Relaxed structures from a DFT study of these cases:
- MoCl5 adsorbed on a full inhibitor layer of trichloro(propyl)silane (bound by Si(nPr)Cl3 + H* → SiC3H7Cl2* + HCl; 2.7 per nm²) on amorphous Al2O3 with 7.2 OH per nm²
- the reaction O-H* + MoCl5 → O-MoCl4* + HCl at a full inhibitor layer of trichloro(propyl)silane (bound by Si(nPr)Cl3 + H* → SiC3H7Cl2* + HCl; 2.7 per nm²) on amorphous Al2O3 with 7.2 OH per nm²
- the reaction MoCl5 → MoCl4* + Cl* at a full inhibitor layer of trichloro(propyl)silane (bound by Si(nPr)Cl3 + H* → SiC3H7Cl2* + HCl; 2.7 per nm²) on amorphous Al2O3 with 7.2 OH per nm²
- the reaction O-[C3H7Cl2Si]* + MoCl5 → O-MoCl4* + [C3H7Cl2Si]Cl at a full inhibitor layer of trichloro(propyl)silane (bound by Si(nPr)Cl3 + H* → SiC3H7Cl2* + HCl; 2.7 per nm²) on amorphous Al2O3 with 7.2 OH per nm²
- MoCl5 adsorbed on a full inhibitor layer of trichloro(propyl)silane (bound by Si(nPr)Cl3 + H* → SiC3H7Cl2* + HCl; 2.7 per nm²), less one molecule per cell, on amorphous Al2O3 with 7.2 OH per nm²
- the reaction O-H* + MoCl5 → O-MoCl4* + HCl at a full inhibitor layer of trichloro(propyl)silane (bound by Si(nPr)Cl3 + H* → SiC3H7Cl2* + HCl; 2.7 per nm²), less one molecule per cell, on amorphous Al2O3 with 7.2 OH per nm²
- the reaction MoCl5 → MoCl4* + Cl* at a full inhibitor layer of trichloro(propyl)silane (bound by Si(nPr)Cl3 + H* → SiC3H7Cl2* + HCl; 2.7 per nm²), less one molecule per cell, on amorphous Al2O3 with 7.2 OH per nm²
- the reaction O-[C3H7Cl2Si]* + MoCl5 → O-MoCl4* + [C3H7Cl2Si]Cl at a full inhibitor layer of trichloro(propyl)silane (bound by Si(nPr)Cl3 + H* → SiC3H7Cl2* + HCl; 2.7 per nm²), less one molecule per cell, on amorphous Al2O3 with 7.2 OH per nm²

They can include metastable forms and reference structures, such as a clean host or a free molecule. Learned potentials proposed many of the starting structures, and made any amorphous part.

A slab (Al36C9Cl11H32MoO61Si3, net moment 1 μB), relaxed in r2SCAN+rVV10 with the first 52 atoms held:
153
Lattice="10.3634 0 0 -0.0736 10.699 0 0 0 30" pbc="T T F"
H 0.559 4.656 6
H 9.607 0.713 6.199
H 5.632 10.403 6.731
O 0.467 5.129 6.829
O 9.748 10.666 6.761
H 9.216 6.821 7.071
O 5.081 10.394 7.52
H 5.85 3.325 7.611
H 1.074 0.032 7.696
O 8.667 6.339 7.703
O 9.895 2.857 7.856
O 7.309 9.059 7.923
O 7.394 1.112 8.008
O 5.21 2.731 8.013
O 2.407 3.369 8.13
Al 9.449 4.684 8.081
Al 1.776 5.05 8.104
O 2.843 6.349 8.106
Al 8.641 10.293 8.097
O 1.708 0.529 8.281
Al 1.059 2.227 8.485
Al 5.694 1.061 8.626
O 7.882 4.029 8.639
O 9.609 8.793 8.656
Al 8.473 2.212 8.85
Al 5.698 9.097 8.78
Al 8.071 7.672 8.858
O 3.776 9.044 9.201
Al 3.864 3.176 9.336
O 0.419 4.942 9.326
O 9.387 0.712 9.424
Al 3.141 7.388 9.432
O 4.031 1.361 9.509
O 6.329 7.542 9.528
Al 2.936 10.63 9.5
O 5.972 10.427 9.972
Al 6.879 4.149 10.114
O 0.801 2.328 10.245
O 5.134 4.168 10.174
Al 10.305 8.272 10.16
O 1.593 7.613 10.329
O 9.011 7.104 10.36
O 7.605 2.534 10.503
O 2.728 4.054 10.619
Al 0.226 0.58 10.739
O 4.096 6.629 10.674
Al 0.954 4.024 10.781
O 1.936 10.629 10.955
O 7.274 5.504 11.122
Al 5.875 6.843 11.183
O 9.971 9.604 11.252
Al 4.009 4.947 11.604
Al 5.881 10.111 11.637
Al 8.894 5.928 11.705
O 10.073 4.546 11.967
Al 8.003 1.804 12.089
Al 1.994 7.278 12.072
O 9.726 1.308 12.228
O 6.378 8.449 12.19
O 4.384 10.549 12.483
O 6.878 0.532 12.595
O 2.473 5.653 12.561
O 5.228 5.968 12.608
O 0.283 7.434 12.662
Al 2.547 10.404 12.695
O 4.492 3.585 12.781
Al 10.106 9.137 12.903
O 2.746 8.539 13.048
O 7.6 3.087 13.189
O 2.266 1.457 13.294
O 8.635 5.945 13.506
O 0.887 10.239 13.541
Al 0.367 1.216 13.754
Al 3.496 2.545 13.767
Al 5.999 3.324 13.798
Al 9.725 4.369 13.839
Al 7.093 8.51 13.868
Al 5.366 0.229 14.026
O 8.839 8.62 13.979
Al 2.27 5.425 14.298
Al 5.142 6.159 14.309
O 0.163 2.869 14.448
O 5.029 1.899 14.477
Al 9.96 7.057 14.453
O 0.572 5.526 14.559
O 2.606 3.739 14.764
O 3.507 6.589 14.847
O 6.516 7.136 14.755
O 6.605 9.957 14.807
H 1.688 3.364 14.923
O 6.019 4.719 14.889
Al 2.836 8.356 14.916
O 3.805 10.036 14.856
O 9.428 0.81 15.038
Al 7.623 5.639 15.093
O 1.009 8.05 15.158
O 8.635 4.183 15.322
Al 9.08 2.514 15.67
Al 7.957 10.687 15.745
H 3.766 10.322 15.784
O 8.85 6.749 15.916
O 7.427 1.681 16.026
H 0.838 8.26 16.096
H 6.808 1.947 16.715
H 9.244 6.422 16.739
O 3.002 8.481 16.692
O 8.37 9.874 17.193
Cl 2.173 1.775 17.291
O 9.469 2.713 17.52
Cl 6.73 4.319 17.81
Cl 2.565 5.003 17.799
Cl 5.457 7.183 17.797
Cl 4.959 10.423 17.8
Si 3.96 8.59 17.942
Cl 0.311 8.211 18.129
Si 9.066 9.468 18.562
Si 2.615 3.181 18.734
H 4.987 2.92 18.844
Mo 8.52 3.362 18.839
Cl 9.417 5.5 18.901
Cl 7.139 1.53 19.233
H 7.593 7.739 19.324
Cl 10.194 0.279 19.502
C 4.187 2.748 19.565
C 3.224 8.517 19.632
H 4.139 1.661 19.694
H 2.681 7.568 19.715
H 2.463 9.304 19.696
C 7.995 8.636 19.804
H 7.137 9.29 19.993
H 5.224 5.312 20.103
Cl 1.174 3.171 20.17
H 3.547 5.361 20.643
H 4.993 7.871 20.689
H 4.758 9.606 20.695
C 4.23 8.65 20.778
C 4.504 3.422 20.905
C 4.533 4.944 20.865
H 9.603 7.696 20.9
C 8.69 8.259 21.116
H 5.478 3.049 21.234
Cl 8.594 3.462 21.162
H 7.489 6.499 21.506
H 9.002 9.166 21.64
H 3.777 3.09 21.652
H 4.851 5.349 21.828
C 7.787 7.42 22.013
C 3.556 8.555 22.14
H 3.054 7.592 22.258
H 6.88 7.969 22.276
H 2.802 9.337 22.258
H 8.294 7.142 22.939
H 4.279 8.659 22.951

A slab (Al36C6Cl8H25MoO61Si2, net moment 1 μB), relaxed in r2SCAN+rVV10 with the first 52 atoms held:
139
Lattice="10.3634 0 0 -0.0736 10.699 0 0 0 30" pbc="T T F"
H 0.559 4.656 6
H 9.607 0.713 6.199
H 5.632 10.403 6.731
O 0.467 5.129 6.829
O 9.748 10.666 6.761
H 9.216 6.821 7.071
O 5.081 10.394 7.52
H 5.85 3.325 7.611
H 1.074 0.032 7.696
O 8.667 6.339 7.703
O 9.895 2.857 7.856
O 7.309 9.059 7.923
O 7.394 1.112 8.008
O 5.21 2.731 8.013
O 2.407 3.369 8.13
Al 9.449 4.684 8.081
Al 1.776 5.05 8.104
O 2.843 6.349 8.106
Al 8.641 10.293 8.097
O 1.708 0.529 8.281
Al 1.059 2.227 8.485
Al 5.694 1.061 8.626
O 7.882 4.029 8.639
O 9.609 8.793 8.656
Al 8.473 2.212 8.85
Al 5.698 9.097 8.78
Al 8.071 7.672 8.858
O 3.776 9.044 9.201
Al 3.864 3.176 9.336
O 0.419 4.942 9.326
O 9.387 0.712 9.424
Al 3.141 7.388 9.432
O 4.031 1.361 9.509
O 6.329 7.542 9.528
Al 2.936 10.63 9.5
O 5.972 10.427 9.972
Al 6.879 4.149 10.114
O 0.801 2.328 10.245
O 5.134 4.168 10.174
Al 10.305 8.272 10.16
O 1.593 7.613 10.329
O 9.011 7.104 10.36
O 7.605 2.534 10.503
O 2.728 4.054 10.619
Al 0.226 0.58 10.739
O 4.096 6.629 10.674
Al 0.954 4.024 10.781
O 1.936 10.629 10.955
O 7.274 5.504 11.122
Al 5.875 6.843 11.183
O 9.971 9.604 11.252
Al 4.009 4.947 11.604
Al 5.874 10.11 11.639
Al 8.891 5.929 11.7
O 10.075 4.558 11.965
Al 7.997 1.796 12.09
Al 2.003 7.286 12.084
O 9.726 1.316 12.197
O 6.371 8.448 12.185
O 4.38 10.545 12.497
O 6.882 0.519 12.591
O 2.472 5.651 12.565
O 5.233 5.962 12.608
O 0.301 7.458 12.687
Al 2.546 10.4 12.7
O 4.478 3.598 12.806
Al 10.099 9.154 12.902
O 2.758 8.539 13.073
O 7.584 3.058 13.214
O 2.264 1.463 13.287
O 8.644 5.959 13.497
O 0.888 10.244 13.54
Al 0.365 1.227 13.712
Al 3.486 2.549 13.787
Al 5.987 3.326 13.824
Al 9.737 4.4 13.838
Al 7.09 8.518 13.862
Al 5.351 0.226 14.044
O 8.835 8.634 13.97
Al 2.274 5.415 14.303
Al 5.14 6.152 14.312
O 0.158 2.881 14.399
O 5.022 1.899 14.487
Al 9.978 7.083 14.462
O 0.578 5.542 14.565
O 6.508 7.141 14.738
O 2.589 3.726 14.811
O 6.597 9.96 14.812
O 9.354 0.827 14.895
H 1.658 3.361 14.927
O 6.024 4.723 14.916
O 3.509 6.571 14.854
O 3.804 10.043 14.888
Al 2.859 8.35 14.951
Al 7.623 5.655 15.07
O 1.036 8.049 15.223
O 8.62 4.194 15.312
Al 9.041 2.504 15.566
Al 7.975 10.675 15.715
H 3.788 10.302 15.825
O 8.837 6.768 15.878
O 7.478 1.654 16.157
H 0.929 8.096 16.192
O 3.107 8.434 16.72
H 9.171 6.616 16.771
H 7.061 1.896 17
O 8.552 9.766 17.052
O 9.748 2.651 17.273
Cl 0.973 0.159 17.872
Cl 5.565 7.124 17.867
Cl 5.016 10.408 17.899
Si 4.054 8.533 17.982
Cl 0.153 7.777 18.245
Si 9.609 9.654 18.236
Mo 9.498 3.433 18.793
Cl 1.098 4.678 18.767
Cl 8.28 5.361 18.786
Cl 7.396 2.378 19.204
C 3.271 8.4 19.645
H 2.775 7.423 19.689
H 2.473 9.15 19.683
C 8.917 9.866 19.927
H 8.565 0.171 20.004
H 8.065 9.173 19.975
Cl 10.256 2.428 20.685
H 5.005 7.811 20.79
C 4.218 8.569 20.836
H 4.719 9.54 20.773
H 10.256 8.575 21.033
H 0.396 10.255 20.985
C 9.884 9.603 21.086
C 3.48 8.457 22.165
H 2.7 9.219 22.239
H 3.001 7.48 22.262
C 9.225 9.847 22.438
H 8.952 0.18 22.519
H 8.357 9.197 22.573
H 4.157 8.587 23.01
H 9.917 9.657 23.26

A slab (Al36C6Cl9H26MoO61Si2, net moment 1 μB), relaxed in r2SCAN+rVV10 with the first 52 atoms held:
141
Lattice="10.3634 0 0 -0.0736 10.699 0 0 0 30" pbc="T T F"
H 0.559 4.656 6
H 9.607 0.713 6.199
H 5.632 10.403 6.731
O 0.467 5.129 6.829
O 9.748 10.666 6.761
H 9.216 6.821 7.071
O 5.081 10.394 7.52
H 5.85 3.325 7.611
H 1.074 0.032 7.696
O 8.667 6.339 7.703
O 9.895 2.857 7.856
O 7.309 9.059 7.923
O 7.394 1.112 8.008
O 5.21 2.731 8.013
O 2.407 3.369 8.13
Al 9.449 4.684 8.081
Al 1.776 5.05 8.104
O 2.843 6.349 8.106
Al 8.641 10.293 8.097
O 1.708 0.529 8.281
Al 1.059 2.227 8.485
Al 5.694 1.061 8.626
O 7.882 4.029 8.639
O 9.609 8.793 8.656
Al 8.473 2.212 8.85
Al 5.698 9.097 8.78
Al 8.071 7.672 8.858
O 3.776 9.044 9.201
Al 3.864 3.176 9.336
O 0.419 4.942 9.326
O 9.387 0.712 9.424
Al 3.141 7.388 9.432
O 4.031 1.361 9.509
O 6.329 7.542 9.528
Al 2.936 10.63 9.5
O 5.972 10.427 9.972
Al 6.879 4.149 10.114
O 0.801 2.328 10.245
O 5.134 4.168 10.174
Al 10.305 8.272 10.16
O 1.593 7.613 10.329
O 9.011 7.104 10.36
O 7.605 2.534 10.503
O 2.728 4.054 10.619
Al 0.226 0.58 10.739
O 4.096 6.629 10.674
Al 0.954 4.024 10.781
O 1.936 10.629 10.955
O 7.274 5.504 11.122
Al 5.875 6.843 11.183
O 9.971 9.604 11.252
Al 4.009 4.947 11.604
Al 5.886 10.124 11.642
Al 8.889 5.925 11.698
O 10.056 4.55 11.946
Al 8.015 1.813 12.091
Al 2.001 7.282 12.081
O 9.732 1.299 12.213
O 6.385 8.46 12.193
O 4.393 10.535 12.514
O 6.889 0.544 12.588
O 2.474 5.657 12.56
O 5.236 5.972 12.615
O 0.29 7.453 12.676
Al 2.551 10.393 12.69
O 4.516 3.58 12.78
Al 10.097 9.149 12.902
O 2.75 8.539 13.073
O 7.627 3.115 13.182
O 2.306 1.427 13.299
O 8.624 5.941 13.503
O 0.893 10.229 13.539
Al 0.384 1.213 13.727
Al 3.522 2.536 13.776
Al 6.021 3.335 13.797
Al 9.692 4.345 13.814
Al 7.094 8.529 13.868
O 8.844 8.617 13.991
Al 5.367 0.222 14.055
O 0.204 2.881 14.346
Al 2.256 5.415 14.304
Al 5.152 6.159 14.321
Al 9.972 7.055 14.435
O 5.075 1.903 14.486
O 0.546 5.521 14.514
O 2.578 3.723 14.704
H 1.63 3.344 14.767
O 3.51 6.573 14.837
O 6.529 7.151 14.763
O 6.652 10.003 14.818
O 6.043 4.722 14.906
Al 2.855 8.332 14.945
O 3.877 9.982 14.93
O 9.443 0.828 14.988
Al 7.641 5.621 15.078
O 1.015 8.02 15.222
O 8.654 4.162 15.358
Al 8.101 0.001 15.75
Al 9.29 2.536 15.777
O 8.843 6.773 15.931
H 3.874 10.212 15.875
H 0.917 8.11 16.185
O 7.695 1.642 16.386
H 9.312 6.443 16.714
O 3.028 8.388 16.726
H 8.339 8.563 16.745
O 8.37 9.496 17.033
H 7.231 1.836 17.205
O 10.325 2.69 17.168
Cl 2.924 2.048 17.351
Cl 1.783 5.095 17.48
Cl 5.325 6.711 17.747
Cl 0.681 10.407 17.827
Si 1.251 3.137 17.968
Si 3.983 8.288 17.982
Cl 5.11 10.056 18.003
Cl 10.197 7.427 18.61
Mo 9.273 9.59 19.008
Cl 8.303 0.927 19.349
H 3.735 4.07 19.519
H 2.537 7.201 19.546
C 3.17 8.093 19.621
H 2.482 8.938 19.743
C 1.058 3.032 19.807
Cl 7.481 8.467 19.821
H -0.011 3.192 19.989
H 1.256 1.991 20.09
H 1.612 5.022 20.421
C 3.394 3.816 20.525
H 3.692 2.784 20.725
C 1.888 3.992 20.669
H 4.791 7.145 20.683
C 4.1 7.98 20.831
H 4.718 8.88 20.906
Cl 0.013 9.768 20.987
H 3.929 4.461 21.225
H 1.603 3.845 21.715
H 2.717 6.872 22.079
C 3.325 7.779 22.127
H 2.649 8.616 22.311
H 3.997 7.691 22.982

A slab (Al36C6Cl9H26MoO61Si2, net moment 1 μB), relaxed in r2SCAN+rVV10 with the first 52 atoms held:
141
Lattice="10.3634 0 0 -0.0736 10.699 0 0 0 30" pbc="T T F"
H 0.559 4.656 6
H 9.607 0.713 6.199
H 5.632 10.403 6.731
O 0.467 5.129 6.829
O 9.748 10.666 6.761
H 9.216 6.821 7.071
O 5.081 10.394 7.52
H 5.85 3.325 7.611
H 1.074 0.032 7.696
O 8.667 6.339 7.703
O 9.895 2.857 7.856
O 7.309 9.059 7.923
O 7.394 1.112 8.008
O 5.21 2.731 8.013
O 2.407 3.369 8.13
Al 9.449 4.684 8.081
Al 1.776 5.05 8.104
O 2.843 6.349 8.106
Al 8.641 10.293 8.097
O 1.708 0.529 8.281
Al 1.059 2.227 8.485
Al 5.694 1.061 8.626
O 7.882 4.029 8.639
O 9.609 8.793 8.656
Al 8.473 2.212 8.85
Al 5.698 9.097 8.78
Al 8.071 7.672 8.858
O 3.776 9.044 9.201
Al 3.864 3.176 9.336
O 0.419 4.942 9.326
O 9.387 0.712 9.424
Al 3.141 7.388 9.432
O 4.031 1.361 9.509
O 6.329 7.542 9.528
Al 2.936 10.63 9.5
O 5.972 10.427 9.972
Al 6.879 4.149 10.114
O 0.801 2.328 10.245
O 5.134 4.168 10.174
Al 10.305 8.272 10.16
O 1.593 7.613 10.329
O 9.011 7.104 10.36
O 7.605 2.534 10.503
O 2.728 4.054 10.619
Al 0.226 0.58 10.739
O 4.096 6.629 10.674
Al 0.954 4.024 10.781
O 1.936 10.629 10.955
O 7.274 5.504 11.122
Al 5.875 6.843 11.183
O 9.971 9.604 11.252
Al 4.009 4.947 11.604
Al 5.886 10.123 11.642
Al 8.889 5.924 11.698
O 10.059 4.551 11.948
Al 8.014 1.813 12.092
Al 2.001 7.284 12.081
O 9.732 1.299 12.213
O 6.385 8.46 12.192
O 4.392 10.536 12.513
O 6.888 0.543 12.589
O 2.473 5.658 12.56
O 5.236 5.972 12.615
O 0.291 7.453 12.678
Al 2.551 10.394 12.69
O 4.515 3.58 12.779
Al 10.097 9.15 12.902
O 2.751 8.539 13.073
O 7.624 3.114 13.182
O 2.304 1.43 13.297
O 8.625 5.943 13.505
O 0.894 10.23 13.54
Al 0.384 1.214 13.727
Al 3.522 2.537 13.774
Al 6.02 3.336 13.797
Al 9.697 4.348 13.818
Al 7.094 8.529 13.866
O 8.843 8.62 13.991
Al 5.365 0.223 14.055
O 0.201 2.88 14.349
Al 2.257 5.419 14.304
Al 5.152 6.16 14.322
Al 9.972 7.057 14.438
O 5.074 1.903 14.485
O 0.548 5.522 14.522
O 2.582 3.727 14.705
H 1.639 3.348 14.779
O 3.511 6.574 14.838
O 6.528 7.152 14.762
O 6.647 10.001 14.818
O 6.042 4.722 14.907
Al 2.856 8.334 14.945
O 3.869 9.988 14.929
O 9.441 0.826 14.988
Al 7.64 5.621 15.078
O 1.016 8.021 15.225
O 8.651 4.163 15.359
Al 8.096 0 15.746
Al 9.287 2.535 15.775
O 8.84 6.777 15.931
H 3.861 10.226 15.872
H 0.917 8.116 16.186
O 7.689 1.641 16.381
H 9.306 6.457 16.72
O 3.035 8.387 16.727
H 8.339 8.557 16.735
O 8.367 9.489 17.029
H 7.217 1.839 17.194
O 10.322 2.686 17.167
Cl 2.931 2.006 17.304
Cl 1.821 5.057 17.522
Cl 5.334 6.713 17.751
Cl 0.686 10.382 17.802
Si 1.268 3.093 17.955
Si 3.989 8.289 17.983
Cl 5.119 10.056 18.006
Cl 10.187 7.41 18.601
Mo 9.277 9.58 18.995
Cl 8.332 0.927 19.336
H 2.549 7.19 19.541
C 3.172 8.09 19.62
H 2.473 8.927 19.74
C 1.143 2.939 19.788
Cl 7.486 8.478 19.839
H 0.875 1.899 20.01
H 0.279 3.545 20.091
H 3.234 2.73 20.277
H 2.656 4.382 20.336
C 2.386 3.35 20.583
H 4.821 7.183 20.678
C 4.096 7.987 20.836
H 4.678 8.909 20.934
Cl 0.037 9.763 20.966
C 2.17 3.22 22.086
H 2.761 6.789 22.052
C 3.318 7.727 22.12
H 2.596 8.524 22.308
H 1.916 2.191 22.353
H 1.348 3.86 22.417
H 3.064 3.504 22.644
H 3.984 7.663 22.982

A slab (Al36C6Cl4H26O61Si2), relaxed in r2SCAN+rVV10 with the first 52 atoms held:
135
Lattice="10.3634 0 0 -0.0736 10.699 0 0 0 30" pbc="T T F"
H 0.559 4.656 6
H 9.607 0.713 6.199
H 5.632 10.403 6.731
O 0.467 5.129 6.829
O 9.748 10.666 6.761
H 9.216 6.821 7.071
O 5.081 10.394 7.52
H 5.85 3.325 7.611
H 1.074 0.032 7.696
O 8.667 6.339 7.703
O 9.895 2.857 7.856
O 7.309 9.059 7.923
O 7.394 1.112 8.008
O 5.21 2.731 8.013
O 2.407 3.369 8.13
Al 9.449 4.684 8.081
Al 1.776 5.05 8.104
O 2.843 6.349 8.106
Al 8.641 10.293 8.097
O 1.708 0.529 8.281
Al 1.059 2.227 8.485
Al 5.694 1.061 8.626
O 7.882 4.029 8.639
O 9.609 8.793 8.656
Al 8.473 2.212 8.85
Al 5.698 9.097 8.78
Al 8.071 7.672 8.858
O 3.776 9.044 9.201
Al 3.864 3.176 9.336
O 0.419 4.942 9.326
O 9.387 0.712 9.424
Al 3.141 7.388 9.432
O 4.031 1.361 9.509
O 6.329 7.542 9.528
Al 2.936 10.63 9.5
O 5.972 10.427 9.972
Al 6.879 4.149 10.114
O 0.801 2.328 10.245
O 5.134 4.168 10.174
Al 10.305 8.272 10.16
O 1.593 7.613 10.329
O 9.011 7.104 10.36
O 7.605 2.534 10.503
O 2.728 4.054 10.619
Al 0.226 0.58 10.739
O 4.096 6.629 10.674
Al 0.954 4.024 10.781
O 1.936 10.629 10.955
O 7.274 5.504 11.122
Al 5.875 6.843 11.183
O 9.971 9.604 11.252
Al 4.009 4.947 11.604
Al 5.883 10.117 11.637
Al 8.891 5.923 11.706
O 10.066 4.549 11.959
Al 8.01 1.816 12.09
Al 1.995 7.282 12.078
O 9.73 1.307 12.214
O 6.376 8.452 12.188
O 4.382 10.544 12.487
O 6.869 0.558 12.577
O 2.475 5.657 12.56
O 5.237 5.971 12.618
O 0.291 7.45 12.687
Al 2.547 10.404 12.692
O 4.503 3.591 12.791
Al 10.096 9.148 12.903
O 2.753 8.536 13.065
O 7.616 3.113 13.184
O 2.292 1.447 13.288
O 8.627 5.934 13.513
O 0.892 10.235 13.538
Al 0.372 1.217 13.736
Al 3.508 2.547 13.782
Al 6.016 3.349 13.798
Al 9.696 4.348 13.839
Al 7.076 8.517 13.869
Al 5.359 0.245 14.015
O 8.826 8.631 13.97
Al 2.256 5.416 14.296
Al 5.15 6.152 14.324
O 0.193 2.876 14.396
O 5.061 1.914 14.492
O 0.555 5.524 14.539
Al 9.968 7.054 14.461
O 2.584 3.731 14.743
H 1.64 3.352 14.822
O 6.506 7.154 14.791
O 6.592 9.99 14.774
O 6.043 4.725 14.925
O 3.505 6.571 14.851
Al 2.862 8.343 14.923
O 3.826 10.028 14.885
O 9.414 0.815 14.97
Al 7.654 5.646 15.112
O 1.025 8.044 15.219
O 8.634 4.16 15.361
Al 8.008 10.635 15.695
Al 9.198 2.506 15.758
H 3.772 10.291 15.815
O 8.873 6.77 15.94
H 0.883 8.181 16.166
O 7.599 1.589 16.3
H 8.584 7.625 16.331
O 3.094 8.444 16.703
O 8.401 9.381 16.835
H 6.893 1.886 16.875
Cl 2.525 1.567 17.126
O 10.069 2.546 17.273
H 7.837 9.3 17.608
Cl 1.738 4.753 17.728
Cl 5.252 6.682 17.93
H 1.088 9.564 17.853
Si 1.075 2.803 18.006
Si 3.945 8.29 18.019
Cl 5.185 9.978 18.207
H 0.306 8.267 18.773
C 0.767 9.256 18.849
H -0.012 9.955 19.159
H 3.809 3.049 19.369
H 2.455 7.159 19.527
C 2.958 8.133 19.575
C 1.024 2.475 19.83
C 1.932 9.247 19.833
H 2.438 10.218 19.812
H 1.034 1.387 19.956
H 0.028 2.807 20.147
H 3.636 1.622 20.387
C 3.523 2.708 20.366
H 3.672 8.068 20.402
H 2.013 4.213 20.633
C 2.099 3.126 20.71
H 1.544 9.126 20.849
H 4.234 3.133 21.077
H 1.89 2.874 21.754

A slab (Al36C6Cl9H26MoO61Si2, net moment 1 μB), relaxed in r2SCAN+rVV10 with the first 52 atoms held:
141
Lattice="10.3634 0 0 -0.0736 10.699 0 0 0 30" pbc="T T F"
H 0.559 4.656 6
H 9.607 0.713 6.199
H 5.632 10.403 6.731
O 0.467 5.129 6.829
O 9.748 10.666 6.761
H 9.216 6.821 7.071
O 5.081 10.394 7.52
H 5.85 3.325 7.611
H 1.074 0.032 7.696
O 8.667 6.339 7.703
O 9.895 2.857 7.856
O 7.309 9.059 7.923
O 7.394 1.112 8.008
O 5.21 2.731 8.013
O 2.407 3.369 8.13
Al 9.449 4.684 8.081
Al 1.776 5.05 8.104
O 2.843 6.349 8.106
Al 8.641 10.293 8.097
O 1.708 0.529 8.281
Al 1.059 2.227 8.485
Al 5.694 1.061 8.626
O 7.882 4.029 8.639
O 9.609 8.793 8.656
Al 8.473 2.212 8.85
Al 5.698 9.097 8.78
Al 8.071 7.672 8.858
O 3.776 9.044 9.201
Al 3.864 3.176 9.336
O 0.419 4.942 9.326
O 9.387 0.712 9.424
Al 3.141 7.388 9.432
O 4.031 1.361 9.509
O 6.329 7.542 9.528
Al 2.936 10.63 9.5
O 5.972 10.427 9.972
Al 6.879 4.149 10.114
O 0.801 2.328 10.245
O 5.134 4.168 10.174
Al 10.305 8.272 10.16
O 1.593 7.613 10.329
O 9.011 7.104 10.36
O 7.605 2.534 10.503
O 2.728 4.054 10.619
Al 0.226 0.58 10.739
O 4.096 6.629 10.674
Al 0.954 4.024 10.781
O 1.936 10.629 10.955
O 7.274 5.504 11.122
Al 5.875 6.843 11.183
O 9.971 9.604 11.252
Al 4.009 4.947 11.604
Al 5.91 10.104 11.638
Al 8.888 5.924 11.699
O 10.054 4.539 11.94
Al 8.023 1.819 12.087
Al 2.008 7.293 12.073
O 9.735 1.297 12.218
O 6.394 8.435 12.208
O 4.404 10.539 12.473
O 6.887 0.554 12.592
O 2.49 5.674 12.573
O 5.233 5.992 12.634
O 0.303 7.472 12.659
Al 2.566 10.405 12.682
O 4.524 3.582 12.768
Al 10.107 9.159 12.91
O 2.766 8.548 13.055
O 7.653 3.114 13.197
O 2.309 1.452 13.294
O 8.641 5.987 13.477
O 0.912 10.244 13.533
Al 0.402 1.232 13.725
Al 3.53 2.555 13.776
Al 6.034 3.356 13.785
Al 9.609 4.374 13.821
Al 7.091 8.423 13.888
Al 5.393 0.231 13.998
O 8.838 8.647 14.011
Al 2.25 5.445 14.308
Al 5.159 6.148 14.345
O 0.154 2.887 14.369
Al 9.939 7.016 14.369
O 5.081 1.901 14.473
O 0.541 5.506 14.525
O 2.586 3.746 14.72
H 1.643 3.376 14.789
O 6.629 9.941 14.774
O 5.975 4.686 14.933
O 3.507 6.611 14.893
O 6.512 7.125 14.91
Al 2.834 8.373 14.923
O 3.87 10.005 14.864
O 9.481 0.783 15
O 1.005 8.016 15.142
O 8.633 4.171 15.377
Al 7.508 5.561 15.577
Al 8.019 10.651 15.622
Al 9.214 2.515 15.727
H 3.811 10.302 15.783
O 8.94 6.826 15.958
H 0.873 8.183 16.086
O 7.59 1.589 16.192
H 8.644 8.493 16.532
H 9.46 6.379 16.641
H 6.869 1.915 16.736
O 2.846 8.652 16.732
O 8.448 9.392 16.934
Cl 2.569 1.711 17.153
O 10.063 2.517 17.256
Cl 1.573 4.868 17.616
Cl 7.067 5.278 17.749
Cl 5.282 10.008 17.766
Si 1.047 2.892 17.98
Si 3.604 8.783 18.111
Cl 0.166 7.955 18.353
Cl 4.251 6.929 18.722
Mo 8.739 9.22 18.955
Cl 8.251 0.693 19.05
H 3.749 3.505 19.26
H 2.294 10.482 19.267
Cl 7.192 7.852 19.533
C 2.798 9.563 19.586
C 1.024 2.654 19.818
H 2.022 8.879 19.939
H 1.097 1.576 20.007
H 0.013 2.943 20.13
H 3.716 2.05 20.253
C 3.514 3.124 20.256
H 4.499 10.6 20.431
H 1.883 4.489 20.55
C 2.07 3.415 20.644
C 3.76 9.857 20.744
H 4.206 3.594 20.957
H 4.322 8.949 20.989
Cl 9.797 9.518 20.951
H 1.918 3.169 21.7
H 2.528 0.553 21.773
C 3.027 10.347 21.987
H 2.327 9.591 22.349
H 3.725 10.576 22.795
